Relaxed surfaces of Rb3AgO (Pm-3m)

Miller indices refer to the conventional cell with roughly a = 5.6 Å. A slab's termination, or an adsorbate's site, needn't be the most stable one. Unless it was free, the lattice is the bulk crystal's, which may come from another functional.

A (221) slab (12 Ag, 12 O and 36 Rb atoms), relaxed in r2SCAN with the first 24 atoms held:
60
Lattice="12.4814 0 0 -4.9926 14.9777 0 0 0 27.0637" pbc="T T F"
Rb 8.737 2.912 11.671
Ag 7.489 6.657 11.671
Rb 6.241 10.401 11.671
Ag 4.993 14.146 11.671
Rb 6.241 0 12.602
O -1.248 3.744 12.602
Rb 4.993 3.744 12.602
Rb 3.744 7.489 12.602
O -3.744 11.233 12.602
Rb 2.496 11.233 12.602
Ag 2.496 0.832 13.532
Rb 1.248 4.577 13.532
Ag 0 8.321 13.532
Rb -1.248 12.065 13.532
Rb 11.233 1.664 14.462
O 3.744 5.409 14.462
Rb 9.985 5.409 14.462
Rb 8.737 9.153 14.462
O 1.248 12.897 14.462
Rb 7.489 12.897 14.462
Ag 7.489 2.496 15.392
Rb 6.241 6.241 15.392
Ag 4.993 9.985 15.392
Rb 3.744 13.73 15.392
Rb -4.587 14.459 7.024
Ag 7.213 10.899 8.071
Rb 7.485 0.403 9.008
Rb 6.226 4.187 8.993
Rb 5.165 8.02 8.991
Rb 3.872 11.697 9.043
O 1.287 0.395 9.097
Rb 3.666 1.224 9.623
Ag 2.786 5.164 9.819
Rb 1.305 8.773 9.828
Ag 0.307 12.547 9.831
O 6.34 2.136 10.487
O 3.808 9.579 10.513
Rb -0.033 2.084 10.574
Rb -3.784 13.247 10.663
Rb -1.178 5.76 10.817
Rb -2.526 9.672 10.77
O -0.496 8.158 11.603
O 0.466 8.527 15.466
Rb 2.471 7.01 16.222
Rb 1.217 10.941 16.304
Rb 0.098 14.574 16.391
Rb 3.692 3.384 16.536
O 6.183 14.547 16.527
O 8.632 7.05 16.595
Ag -0.286 4.114 17.21
Rb -1.325 7.927 17.248
Ag -2.862 11.53 17.265
Rb 1.333 0.384 17.422
O 3.727 1.21 17.965
Rb 9.924 1.226 18.021
Rb 6.062 12.49 18.049
Rb 8.701 4.962 18.076
Rb 7.402 8.737 18.08
Ag 2.695 13.572 18.989
Rb 5 1.028 20.027

A (111) slab (10 Ag, 10 O and 30 Rb atoms), relaxed in r2SCAN:
50
Lattice="7.8939 0 0 0 13.6727 0 0 0 32.0134" pbc="T T F"
Ag 0 5.226 9.326
Rb 2.026 1.466 9.41
Rb 5.868 1.466 9.41
Ag 3.947 11.632 9.532
Rb 1.924 8.492 9.741
Rb 5.97 8.492 9.741
Rb 3.947 4.876 9.911
Rb 0 12.028 10.109
O 3.947 2.555 10.823
O 0 1.074 11.017
O 0 9.492 11.01
Rb 1.735 3.04 12.587
Rb 6.159 3.04 12.587
Ag 3.947 7.203 12.619
Rb 0 6.818 12.776
Rb 3.947 0.011 12.853
Ag 0 0.036 12.951
Rb 1.873 10.445 13.074
Rb 6.021 10.445 13.074
O 0 4.548 14.132
O 3.947 11.464 14.465
Rb 1.97 5.54 15.872
Rb 5.924 5.54 15.872
Rb 0 2.279 16.007
Ag 3.947 2.279 16.007
Ag 0 9.115 16.007
Rb 3.947 9.115 16.007
Rb 1.97 12.691 16.142
Rb 5.924 12.691 16.142
O 3.947 6.767 17.549
O 0 0.01 17.881
Rb 1.873 7.785 18.939
Rb 6.021 7.785 18.939
Ag 0 4.522 19.063
Rb 3.947 4.546 19.16
Rb 0 11.413 19.237
Rb 1.735 1.517 19.426
Rb 6.159 1.517 19.426
Ag 3.947 11.028 19.394
O 0 3.484 20.996
O 0 8.738 21.003
O 3.947 2.003 21.191
Rb 0 6.203 21.904
Rb 3.947 13.354 22.102
Rb 1.924 9.738 22.273
Rb 5.97 9.738 22.273
Ag 3.947 6.598 22.482
Rb 2.026 3.091 22.604
Rb 5.868 3.091 22.604
Ag 0 13.004 22.688

A (221) slab (6 Ag, 6 O and 18 Rb atoms), relaxed in r2SCAN with the first 10 atoms held:
30
Lattice="7.8939 0 0 3.947 11.8409 0 0 0 26.1334" pbc="T T F"
Ag 3.947 9.21 11.671
Rb 7.894 9.21 11.671
O 3.947 0 12.602
Rb 1.973 5.92 12.602
Rb 5.92 5.92 12.602
Rb 3.947 2.631 13.532
Ag 7.894 2.631 13.532
O 3.947 5.263 14.462
Rb 5.92 11.183 14.462
Rb 9.867 11.183 14.462
Rb 3.947 11.765 7.065
Ag 7.894 10.163 7.939
Rb 5.963 7.289 9.04
Rb 9.825 7.289 9.04
O 7.894 1.271 9.062
Rb 7.894 3.798 9.691
Ag 3.947 4.33 9.877
Rb 2.078 0.673 10.556
Rb 5.816 0.673 10.556
O 7.894 6.645 10.59
Rb 3.947 7.913 15.083
Ag 7.894 7.895 15.401
O 7.894 2.933 15.594
Rb 2.021 4.519 16.233
Rb 5.873 4.519 16.233
O 3.947 10.261 16.627
Ag 3.947 0.882 17.379
Rb 7.894 1.07 17.381
Rb 5.95 9.609 18.052
Rb 9.838 9.609 18.052

A (100) slab (3 Ag, 3 O and 9 Rb atoms), relaxed in r2SCAN with the first 5 atoms held:
15
Lattice="5.5819 0 0 0 5.5819 0 0 0 29.8546" pbc="T T F"
Ag 0 0 13.532
Rb 2.791 2.791 13.532
Rb 2.791 0 16.323
Rb 0 2.791 16.323
O 2.791 2.791 16.323
Rb 2.791 2.791 8.069
Ag 0 0 8.233
O 2.791 2.791 10.701
Rb 2.791 0 10.78
Rb 0 2.791 10.78
Rb 2.791 2.791 19.119
Ag 0 0 19.25
O 2.791 2.791 21.82
Rb 2.791 0 22.007
Rb 0 2.791 22.007

A (211) slab (6 Ag, 6 O and 18 Rb atoms), relaxed in r2SCAN with the first 10 atoms held:
30
Lattice="7.8939 0 0 0 9.668 0 0 0 28.4333" pbc="T T F"
O 0 1.611 12.508
Ag 0 6.445 12.508
Rb 3.947 6.445 12.508
Rb 1.973 0 13.647
Rb 5.92 0 13.647
Rb 0 3.223 14.786
Ag 3.947 3.223 14.786
O 3.947 8.057 14.786
Rb 1.973 6.445 15.926
Rb 5.92 6.445 15.926
Ag 0 3.305 8.061
Rb 3.947 2.943 8.201
Rb 2.029 6.393 9.071
Rb 5.865 6.393 9.071
O 3.947 4.755 10.067
Rb 0 0.105 10.287
Ag 3.947 9.653 10.292
O 0 7.096 10.559
Rb 1.866 3.383 11.41
Rb 6.028 3.383 11.41
Rb 3.947 0 16.953
O 0 4.803 17.402
Ag 0 0.058 17.463
Rb 2.133 3.296 18.162
Rb 5.761 3.296 18.162
O 3.947 1.48 19.328
Rb 0 6.44 19.288
Ag 3.947 6.753 19.36
Rb 2.13 0.231 20.484
Rb 5.764 0.231 20.484
